Relaxed structures: P213 PtAl(100) on Fd-3m HfW2(100)

5 cells of PtAl(100) on 4 of HfW2(100), with [02-1] along [011]; the film is strained by −1.8% and −1.8% in the plane and +1.9% along its normal. The learned potential PET-MAD placed the film on the substrate, for up to three pairs of terminations. DFT then relaxed up to 6 Å on each side of the interface, with the rest of the substrate held and the rest of the film rigid, and the same atoms of each slab alone.

The interface (50 Al, 28 Hf, 50 Pt and 56 W atoms), relaxed in r2SCAN+rVV10:
184
Lattice="10.6888 0 0 0 10.6888 0 0 0 38.4" pbc="T T F"
W 2.678 1.236 6.965
W 8.022 1.236 6.965
W 2.676 4.111 6.964
W 8.021 4.111 6.964
W 2.678 6.581 6.965
W 8.022 6.581 6.965
W 2.676 9.455 6.964
W 8.021 9.455 6.964
Hf 0.005 0.002 7.813
Hf 5.35 0.002 7.813
Hf 0.005 5.346 7.813
Hf 5.35 5.346 7.813
W 1.336 2.676 8.687
W 4.018 2.672 8.687
W 6.68 2.676 8.687
W 9.363 2.672 8.687
W 1.336 8.021 8.687
W 4.018 8.017 8.687
W 6.68 8.021 8.687
W 9.363 8.017 8.687
Hf 2.676 -0.001 9.634
Hf 8.021 -0.001 9.634
Hf 2.676 5.344 9.634
Hf 8.021 5.344 9.634
W 0.002 1.333 10.588
W 5.346 1.333 10.588
W 0.003 4.009 10.59
W 5.347 4.009 10.59
W 0.002 6.678 10.588
W 5.346 6.678 10.588
W 0.003 9.354 10.59
W 5.347 9.354 10.59
Hf 2.672 2.673 11.52
Hf 8.017 2.673 11.52
Hf 2.672 8.017 11.52
Hf 8.017 8.017 11.52
W 1.336 0 12.489
W 4.008 0 12.489
W 6.68 0 12.489
W 9.353 0 12.489
W 1.336 5.344 12.489
W 4.008 5.344 12.489
W 6.68 5.344 12.489
W 9.353 5.344 12.489
Hf 0 2.672 13.434
Hf 5.344 2.672 13.434
Hf 0 8.017 13.434
Hf 5.344 8.017 13.434
W 8.009 1.326 14.373
W 2.663 1.353 14.378
W 2.674 4.021 14.385
W 8.013 3.991 14.375
W 2.673 6.692 14.376
W 8.019 6.675 14.368
W 8.024 9.336 14.372
W 2.678 9.361 14.369
Hf 5.338 0.006 15.326
Hf 5.35 5.34 15.346
Hf 0.001 5.351 15.321
Hf 0.009 10.686 15.321
W 9.344 2.63 16.276
W 1.297 2.702 16.263
W 3.987 2.72 16.29
W 6.65 2.653 16.287
W 1.335 8.036 16.26
W 4.022 8.028 16.267
W 6.684 8 16.284
W 9.364 7.995 16.276
Hf 8.034 5.279 17.075
Hf 8.05 10.632 17.13
Hf 2.645 0.053 17.159
Hf 2.67 5.443 17.184
W 5.234 1.335 18.141
W 5.322 9.42 18.099
W 0.028 1.277 18.204
W 10.685 4.042 18.216
W 5.38 6.607 18.156
W 10.676 6.684 18.219
W 0.09 9.369 18.21
W 5.339 4.021 18.341
Hf 8.056 2.531 18.93
Hf 2.541 2.95 18.865
Hf 8.085 7.844 18.945
Hf 2.68 8.115 18.9
Pt 6.953 0.084 19.741
Pt 7.483 5.098 19.682
Pt 1.373 5.742 20.23
Al 3.848 5.88 20.306
Al 1.591 10.633 20.375
Pt 5.346 8.146 20.494
Pt 9.601 10.297 20.47
Pt 0.014 2.258 20.646
Al 5.838 2.115 20.709
Al 9.737 4.534 20.679
Al 0.164 8.113 20.823
Pt 3.37 1.71 20.889
Al 7.565 9.024 21.32
Al 4.406 10.241 21.383
Pt 2.648 8.405 21.544
Al 6.375 6.151 21.596
Pt 8.945 6.618 21.621
Al 8.434 1.51 21.676
Al 1.997 3.737 21.66
Pt 4.853 4.111 21.661
Pt 0.745 10.118 22.896
Pt 9.347 3.679 23.047
Al 0.32 5.692 22.985
Pt 2.832 5.843 22.985
Al 2.396 1.312 23.12
Pt 5.072 1.51 23.143
Al 6.814 3.457 23.14
Al 4.566 7.762 23.098
Al 8.968 9.913 23.238
Pt 7.08 7.981 23.36
Al 10.439 1.54 23.967
Al 3.943 3.714 24.04
Al 1.801 8.01 23.988
Pt 3.554 9.912 24.05
Pt 7.848 1.332 24.098
Pt 1.375 3.462 24.062
Pt 5.678 5.592 24.063
Al 8.29 5.815 24.051
Pt 9.975 7.769 24.09
Al 6.138 10.155 24.095
Al 3.661 6.238 25.544
Al 1.557 10.508 25.547
Pt 3.271 1.741 25.582
Al 5.825 1.978 25.6
Pt 7.578 3.869 25.614
Al 10.107 4.112 25.59
Pt 1.155 6.007 25.578
Pt 5.382 8.132 25.627
Pt 9.736 10.301 25.64
Al 7.999 8.396 25.671
Al 8.621 1.736 26.534
Pt 0.492 1.968 26.537
Al 2.208 3.873 26.534
Pt 4.767 4.106 26.537
Al 6.483 6.011 26.534
Pt 9.043 6.243 26.537
Al 0.07 8.149 26.534
Pt 2.63 8.381 26.537
Al 4.346 10.287 26.534
Pt 6.905 10.519 26.537
Al 2.487 1.353 28.075
Pt 5.041 1.581 28.067
Al 6.763 3.491 28.075
Pt 9.316 3.719 28.067
Al 0.349 5.629 28.075
Pt 2.903 5.856 28.067
Al 4.625 7.767 28.075
Pt 7.178 7.994 28.067
Al 8.9 9.905 28.075
Pt 0.765 10.132 28.067
Pt 7.813 1.342 28.943
Pt 1.4 3.479 28.943
Pt 5.675 5.617 28.943
Pt 9.951 7.755 28.943
Pt 3.537 9.893 28.943
Al 10.372 1.562 29.022
Al 3.959 3.7 29.022
Al 8.234 5.838 29.022
Al 1.821 7.975 29.022
Al 6.096 10.113 29.022
Pt 3.248 1.704 30.546
Pt 7.523 3.842 30.546
Pt 1.11 5.98 30.546
Pt 5.385 8.117 30.546
Pt 9.661 10.255 30.546
Al 5.795 1.952 30.634
Al 10.07 4.09 30.634
Al 3.657 6.228 30.634
Al 7.933 8.366 30.634
Al 1.519 10.503 30.634
Al 8.637 1.739 31.429
Pt 0.463 1.997 31.385
Al 2.224 3.877 31.429
Pt 4.739 4.135 31.385
Al 6.5 6.015 31.429
Pt 9.014 6.272 31.385
Al 0.086 8.152 31.429
Pt 2.601 8.41 31.385
Al 4.362 10.29 31.429
Pt 6.876 10.548 31.385

The strained slab of P213 PtAl(100) alone (50 Al and 50 Pt atoms), relaxed in r2SCAN+rVV10:
100
Lattice="10.6888 0 0 0 10.6888 0 0 0 24" pbc="T T F"
Pt 3.295 1.716 6.705
Al 5.868 2.009 6.669
Pt 7.57 3.853 6.705
Al 10.143 4.147 6.669
Pt 1.157 5.991 6.705
Al 3.73 6.285 6.669
Pt 5.433 8.129 6.705
Al 8.005 8.422 6.669
Pt 9.708 10.267 6.705
Al 1.592 10.56 6.669
Al 8.614 1.725 7.429
Al 2.201 3.863 7.429
Al 6.477 6.001 7.429
Al 0.063 8.139 7.429
Al 4.339 10.276 7.429
Pt 0.47 1.994 7.53
Pt 4.745 4.132 7.53
Pt 9.021 6.269 7.53
Pt 2.607 8.407 7.53
Pt 6.883 10.545 7.53
Al 2.489 1.358 9.067
Pt 5.056 1.582 9.116
Al 6.764 3.495 9.067
Pt 9.331 3.719 9.116
Al 0.351 5.633 9.067
Pt 2.918 5.857 9.116
Al 4.627 7.771 9.067
Pt 7.193 7.995 9.116
Al 8.902 9.909 9.067
Pt 0.78 10.133 9.116
Pt 7.852 1.36 9.984
Al 10.405 1.585 9.995
Pt 1.438 3.497 9.984
Al 3.992 3.723 9.995
Pt 5.714 5.635 9.984
Al 8.267 5.861 9.995
Pt 9.989 7.773 9.984
Al 1.854 7.999 9.995
Pt 3.576 9.911 9.984
Al 6.129 10.136 9.995
Pt 3.293 1.74 11.547
Al 5.847 1.979 11.544
Pt 7.569 3.878 11.547
Al 10.123 4.117 11.544
Pt 1.155 6.016 11.547
Al 3.709 6.255 11.544
Pt 5.431 8.154 11.547
Al 7.985 8.392 11.544
Pt 9.706 10.292 11.547
Al 1.571 10.53 11.544
Al 8.631 1.748 12.467
Pt 0.502 1.98 12.47
Al 2.218 3.886 12.467
Pt 4.777 4.118 12.47
Al 6.494 6.023 12.467
Pt 9.053 6.255 12.47
Al 0.08 8.161 12.467
Pt 2.64 8.393 12.47
Al 4.356 10.299 12.467
Pt 6.915 10.531 12.47
Al 2.497 1.366 14.008
Pt 5.051 1.593 14
Al 6.773 3.503 14.008
Pt 9.326 3.731 14
Al 0.359 5.641 14.008
Pt 2.913 5.869 14
Al 4.635 7.779 14.008
Pt 7.188 8.006 14
Al 8.911 9.917 14.008
Pt 0.775 10.144 14
Pt 7.823 1.354 14.876
Pt 1.41 3.492 14.876
Pt 5.685 5.629 14.876
Pt 9.961 7.767 14.876
Pt 3.547 9.905 14.876
Al 10.382 1.574 14.955
Al 3.969 3.712 14.955
Al 8.244 5.85 14.955
Al 1.831 7.988 14.955
Al 6.106 10.125 14.955
Pt 3.258 1.716 16.479
Pt 7.533 3.854 16.479
Pt 1.12 5.992 16.479
Pt 5.396 8.13 16.479
Pt 9.671 10.267 16.479
Al 5.805 1.964 16.567
Al 10.081 4.102 16.567
Al 3.667 6.24 16.567
Al 7.943 8.378 16.567
Al 1.529 10.515 16.567
Pt 0.473 2.009 17.318
Pt 4.749 4.147 17.318
Pt 9.024 6.285 17.318
Pt 2.611 8.422 17.318
Pt 6.886 10.56 17.318
Al 8.647 1.751 17.362
Al 2.234 3.889 17.362
Al 6.51 6.027 17.362
Al 0.096 8.165 17.362
Al 4.372 10.302 17.362

The interface (50 Al, 28 Hf, 50 Pt and 56 W atoms), relaxed in r2SCAN+rVV10:
184
Lattice="10.6888 0 0 0 10.6888 0 0 0 38.4" pbc="T T F"
Hf 0.011 2.675 6.945
Hf 5.356 2.675 6.945
Hf 0.011 8.019 6.945
Hf 5.356 8.019 6.945
W 2.678 1.325 7.664
W 8.022 1.325 7.664
W 2.682 4.025 7.662
W 8.027 4.025 7.662
W 2.678 6.67 7.664
W 8.022 6.67 7.664
W 2.682 9.369 7.662
W 8.027 9.369 7.662
Hf 0.005 -0.001 8.601
Hf 5.35 -0.001 8.601
Hf 0.005 5.343 8.601
Hf 5.35 5.343 8.601
W 1.34 2.674 9.529
W 4.011 2.673 9.529
W 6.684 2.674 9.529
W 9.356 2.673 9.529
W 1.34 8.018 9.529
W 4.011 8.017 9.529
W 6.684 8.018 9.529
W 9.356 8.017 9.529
Hf 2.674 -0.001 10.459
Hf 8.018 -0.001 10.459
Hf 2.674 5.344 10.459
Hf 8.018 5.344 10.459
W 0.002 1.332 11.416
W 5.346 1.332 11.416
W 0.001 4.011 11.416
W 5.346 4.011 11.416
W 0.002 6.677 11.416
W 5.346 6.677 11.416
W 0.001 9.355 11.416
W 5.346 9.355 11.416
Hf 2.672 2.672 12.363
Hf 8.017 2.672 12.363
Hf 2.672 8.017 12.363
Hf 8.017 8.017 12.363
W 1.336 0 13.308
W 4.008 0 13.308
W 6.68 0 13.308
W 9.353 0 13.308
W 1.336 5.344 13.308
W 4.008 5.344 13.308
W 6.68 5.344 13.308
W 9.353 5.344 13.308
Hf 0.01 8.029 14.242
Hf 5.346 2.672 14.254
Hf 10.678 2.672 14.26
Hf 5.348 8.009 14.253
W 2.645 1.322 15.204
W 8.004 1.341 15.223
W 2.668 3.998 15.196
W 8.016 4 15.202
W 2.691 6.673 15.189
W 8.04 6.684 15.184
W 2.679 9.35 15.191
W 8.013 9.374 15.194
Hf 5.32 0.006 16.116
Hf 5.36 5.31 16.139
Hf 0.032 5.358 16.133
Hf 10.652 0.015 16.18
W 3.985 2.647 17.091
W 1.283 2.664 17.093
W 6.678 2.681 17.142
W 9.335 2.727 17.139
W 4.015 7.975 17.101
W 6.696 8.003 17.056
W 1.359 8.056 17.059
W 9.405 8.059 17.052
Hf 8.084 5.395 17.938
Hf 2.711 5.246 17.974
Hf 2.599 10.633 18.012
Hf 7.956 0.022 18.079
W 5.349 9.476 18.752
W 5.436 6.533 18.933
W 0.288 6.766 18.93
W 5.089 1.317 18.977
W 10.482 1.419 19.035
W 5.433 4.021 19.009
W 10.675 4.159 18.983
W 10.6 9.411 19.046
Al 8.136 7.992 19.397
Al 2.393 2.412 19.561
Pt 7.566 1.819 20.261
Al 3.178 6.832 20.537
Pt 1.32 0.059 20.713
Al 7.614 4.327 20.688
Pt 9.37 6.008 20.738
Pt 3.286 4.335 20.75
Pt 5.301 8.203 20.985
Al 5.783 0.048 21.061
Pt 1.058 7.811 21.343
Pt 7.97 9.616 21.284
Pt 9.868 3.264 21.442
Al 1.015 5.106 21.522
Al 9.637 0.745 21.554
Pt 3.561 1.308 21.598
Al 5.446 2.877 21.554
Pt 5.59 5.465 21.727
Al 3.173 9.368 21.651
Al 7.424 7.107 21.79
Pt 0.923 1.548 23.138
Al 2.788 3.243 23.071
Pt 9.449 7.886 23.102
Al 0.671 9.656 23.085
Al 7.153 1.015 23.151
Pt 7.323 3.535 23.194
Al 9.204 5.262 23.177
Pt 2.961 5.788 23.166
Al 4.873 7.407 23.323
Pt 5.171 9.984 23.294
Al 0.861 6.858 24.034
Pt 9.235 10.656 24.048
Al 3.001 0.449 24.083
Pt 4.957 2.088 24.091
Al 9.477 2.528 24.061
Pt 0.644 4.269 24.09
Al 5.15 4.632 24.109
Pt 2.732 8.557 24.125
Al 7.343 8.958 24.085
Pt 7.073 6.362 24.18
Pt 7.488 1.832 25.642
Al 1.288 2.253 25.615
Pt 3.191 3.967 25.641
Pt 9.626 6.113 25.643
Al 3.408 6.517 25.637
Al 9.847 8.658 25.605
Pt 1.048 10.397 25.646
Al 5.578 0.132 25.678
Al 7.717 4.369 25.657
Pt 5.337 8.26 25.68
Al 9.612 0.761 26.573
Pt 3.43 1.183 26.577
Al 5.336 2.899 26.573
Pt 9.844 3.321 26.577
Al 1.061 5.037 26.573
Pt 5.568 5.458 26.577
Al 7.474 7.174 26.573
Pt 1.293 7.596 26.577
Al 3.198 9.312 26.573
Pt 7.706 9.734 26.577
Al 7.092 1.04 28.115
Pt 0.906 1.456 28.107
Al 2.816 3.178 28.115
Pt 7.319 3.594 28.107
Al 9.229 5.316 28.115
Pt 3.044 5.732 28.107
Al 4.954 7.454 28.115
Pt 9.457 7.869 28.107
Al 0.678 9.591 28.115
Pt 5.181 10.007 28.107
Pt 4.942 2.091 28.983
Pt 0.667 4.228 28.983
Pt 7.08 6.366 28.983
Pt 2.804 8.504 28.983
Pt 9.218 10.642 28.983
Al 3.025 0.374 29.062
Al 9.438 2.512 29.062
Al 5.163 4.65 29.062
Al 0.887 6.787 29.062
Al 7.3 8.925 29.062
Pt 7.442 1.801 30.585
Pt 3.167 3.939 30.585
Pt 9.58 6.076 30.585
Pt 5.305 8.214 30.585
Pt 1.029 10.352 30.585
Al 5.553 0.073 30.674
Al 1.277 2.21 30.674
Al 7.691 4.348 30.674
Al 3.415 6.486 30.674
Al 9.828 8.624 30.674
Pt 3.46 1.154 31.425
Pt 9.873 3.292 31.425
Pt 5.597 5.429 31.425
Pt 1.322 7.567 31.425
Pt 7.735 9.705 31.425
Al 9.615 0.777 31.469
Al 5.34 2.915 31.469
Al 1.064 5.053 31.469
Al 7.477 7.191 31.469
Al 3.202 9.328 31.469
